Relaxed surfaces of Cr3TeSe2 (Cmcm)

Miller indices refer to the conventional cell with roughly a = 11.6 Å, b = 6.7 Å, c = 6.2 Å. A slab's termination, or an adsorbate's site, needn't be the most stable one. Unless it was free, the lattice is the bulk crystal's, which may come from another functional.

A (110) slab (12 Cr, 8 Se and 4 Te atoms, net moment 48 μB), relaxed in r2SCAN+rVV10:
24
Lattice="6.2787 0 0 0 6.688 0 0 0 24.0911" pbc="T T F"
Te 4.709 4.493 6.962
Se 1.57 1.944 7.229
Cr 0.039 6.634 7.61
Cr 3.1 6.634 7.61
Cr 3.151 3.192 8.944
Cr 6.267 3.192 8.944
Se 4.709 1.053 9.243
Se 1.57 5.317 9.216
Te 1.57 2.071 11.031
Se 4.709 4.296 10.996
Cr 0.006 6.399 11.09
Cr 3.134 6.399 11.09
Cr 3.145 3.316 13.001
Cr 6.273 3.316 13.001
Te 4.709 0.956 13.06
Se 1.57 5.418 13.095
Se 1.57 1.974 14.848
Se 4.709 4.397 14.875
Cr 0.011 6.523 15.147
Cr 3.128 6.523 15.147
Cr 3.179 3.081 16.481
Cr 6.239 3.081 16.481
Se 4.709 1.083 16.862
Te 1.57 5.222 17.129

A (010) slab (24 Cr, 16 Se and 8 Te atoms, net moment 96 μB), relaxed in r2SCAN+rVV10:
48
Lattice="6.2787 0 0 0 11.5227 0 0 0 26.7237" pbc="T T F"
Te 1.57 0 7.021
Se 1.57 3.919 7.205
Se 1.57 7.604 7.205
Cr 0.088 2.075 8.283
Cr 3.051 2.075 8.283
Cr 0.05 5.761 8.254
Cr 3.089 5.761 8.254
Cr 0.088 9.448 8.283
Cr 3.051 9.448 8.283
Te 4.709 0 9.224
Se 4.709 3.87 9.246
Se 4.709 7.653 9.246
Se 1.57 1.889 10.599
Te 1.57 5.761 10.629
Se 1.57 9.633 10.599
Cr 3.153 0 11.614
Cr 6.265 0 11.614
Cr 3.146 3.687 11.661
Cr 6.272 3.687 11.661
Cr 3.146 7.835 11.661
Cr 6.272 7.835 11.661
Se 4.709 1.887 12.737
Se 4.709 9.635 12.737
Te 4.709 5.761 12.772
Te 1.57 0 13.952
Se 1.57 3.874 13.987
Se 1.57 7.649 13.987
Cr 0.007 2.074 15.063
Cr 3.133 2.074 15.063
Cr 0.013 5.761 15.11
Cr 3.126 5.761 15.11
Cr 0.007 9.449 15.063
Cr 3.133 9.449 15.063
Te 4.709 0 16.095
Se 4.709 3.872 16.125
Se 4.709 7.651 16.125
Se 1.57 1.892 17.478
Te 1.57 5.761 17.5
Se 1.57 9.631 17.478
Cr 3.228 3.686 18.441
Cr 6.19 3.686 18.441
Cr 3.228 7.837 18.441
Cr 6.19 7.837 18.441
Cr 3.189 0 18.469
Cr 6.229 0 18.469
Se 4.709 1.843 19.518
Se 4.709 9.68 19.518
Te 4.709 5.761 19.702

A (100) slab (12 Cr, 8 Se and 4 Te atoms, net moment 48 μB), relaxed in r2SCAN+rVV10 with the first 8 atoms held:
24
Lattice="6.2787 0 0 0 6.7929 0 0 0 23.9072" pbc="T T F"
Cr 0 0 10.824
Cr 3.139 0 10.824
Se 4.709 2.269 11.006
Se 1.57 4.524 11.006
Te 1.57 1.098 12.901
Cr 0 3.396 12.901
Cr 3.139 3.396 12.901
Te 4.709 5.695 12.901
Te 4.709 2.188 7.027
Te 1.57 4.605 7.027
Cr 0 0 7.515
Cr 3.139 0 7.515
Se 1.57 1.235 9.123
Cr 0 3.396 9.083
Cr 3.139 3.396 9.083
Se 4.709 5.558 9.123
Se 4.709 2.158 14.752
Se 1.57 4.635 14.752
Cr 0 0 15.098
Cr 3.139 0 15.098
Cr 0 3.396 16.331
Cr 3.139 3.396 16.331
Se 1.57 1.398 16.753
Se 4.709 5.394 16.753

A (312) slab (30 Cr, 20 Se and 10 Te atoms, net moment 120 μB), relaxed in r2SCAN+rVV10:
60
Lattice="9.1734 0 0 0.1541 11.7043 0 0 0 24.2237" pbc="T T F"
Te 4.592 9.597 7.067
Se 4.668 1.784 7.267
Se 4.635 5.733 7.32
Cr 6.452 7.572 7.531
Cr 2.054 1.616 7.608
Te 8.386 1.809 7.649
Cr 6.287 3.798 7.646
Cr 6.477 11.534 7.61
Cr 1.936 5.906 7.66
Cr 1.838 9.615 7.801
Se 8.396 9.574 7.845
Se 8.408 5.737 7.874
Te 2.185 3.748 9.387
Se 2.261 7.679 9.525
Se 2.291 11.55 9.514
Cr 8.765 7.617 9.693
Cr 8.756 11.579 9.723
Cr 4.206 1.772 9.762
Cr 8.577 3.796 9.784
Cr 4.137 5.699 9.836
Cr 4.115 9.697 9.834
Se 5.992 3.758 10.306
Te 6.011 7.712 10.269
Se 6.078 11.538 10.271
Se 8.895 1.8 11.662
Se 8.927 5.717 11.713
Te 8.971 9.595 11.72
Cr 6.296 1.724 12.028
Cr 1.558 3.842 12.128
Cr 6.234 5.711 12.112
Cr 1.736 7.58 12.095
Cr 1.724 11.563 12.112
Cr 6.172 9.697 12.196
Te 3.497 1.826 12.504
Se 3.541 5.704 12.511
Se 3.573 9.622 12.562
Se 6.475 7.663 13.917
Te 6.457 3.71 13.954
Se 6.544 11.588 13.952
Cr 8.353 1.724 14.39
Cr 8.331 5.723 14.387
Cr 3.891 7.626 14.44
Cr 3.702 3.805 14.531
Cr 8.262 9.649 14.462
Cr 3.866 11.546 14.501
Se 1.033 3.742 14.698
Se 1.158 11.576 14.71
Te 1.109 7.673 14.836
Se 4.06 5.684 16.35
Cr 1.456 1.806 16.422
Se 4.072 1.847 16.378
Cr 1.358 5.515 16.564
Cr 6.181 7.623 16.577
Te 4.082 9.613 16.575
Cr 1.24 9.805 16.616
Cr 6.145 11.591 16.614
Cr 6.016 3.849 16.693
Se 7.832 5.688 16.904
Se 7.8 9.637 16.956
Te 7.875 1.824 17.157

A (100) slab (24 Cr, 16 Se and 8 Te atoms, net moment 96 μB), relaxed in r2SCAN+rVV10:
48
Lattice="6.2787 0 0 0 13.5857 0 0 0 25.8027" pbc="T T F"
Te 4.709 2.234 7.122
Te 1.57 11.351 7.122
Cr 0 0 7.587
Cr 3.139 0 7.587
Se 4.709 5.544 9.024
Se 1.57 8.042 9.024
Se 1.57 1.317 9.146
Se 4.709 12.269 9.146
Cr 3.211 3.427 9.229
Cr 6.207 3.427 9.229
Cr 0.072 10.158 9.229
Cr 3.068 10.158 9.229
Cr 0 6.793 10.708
Cr 3.139 6.793 10.708
Cr 0 0 10.895
Cr 3.139 0 10.895
Se 1.57 4.565 10.921
Se 4.709 9.021 10.921
Se 4.709 2.214 11.072
Se 1.57 11.371 11.072
Te 1.57 1.153 12.901
Cr 3.145 3.432 12.901
Cr 6.273 3.432 12.901
Te 4.709 5.73 12.901
Te 1.57 7.855 12.901
Cr 0.006 10.154 12.901
Cr 3.134 10.154 12.901
Te 4.709 12.432 12.901
Se 4.709 2.214 14.731
Se 1.57 11.371 14.731
Cr 0 0 14.908
Cr 3.139 0 14.908
Se 1.57 4.565 14.881
Se 4.709 9.021 14.881
Cr 0 6.793 15.095
Cr 3.139 6.793 15.095
Cr 3.211 3.427 16.574
Cr 6.207 3.427 16.574
Cr 0.072 10.158 16.574
Cr 3.068 10.158 16.574
Se 1.57 1.317 16.656
Se 4.709 12.269 16.656
Se 4.709 5.544 16.779
Se 1.57 8.042 16.779
Cr 0 0 18.215
Cr 3.139 0 18.215
Te 4.709 2.234 18.681
Te 1.57 11.351 18.681
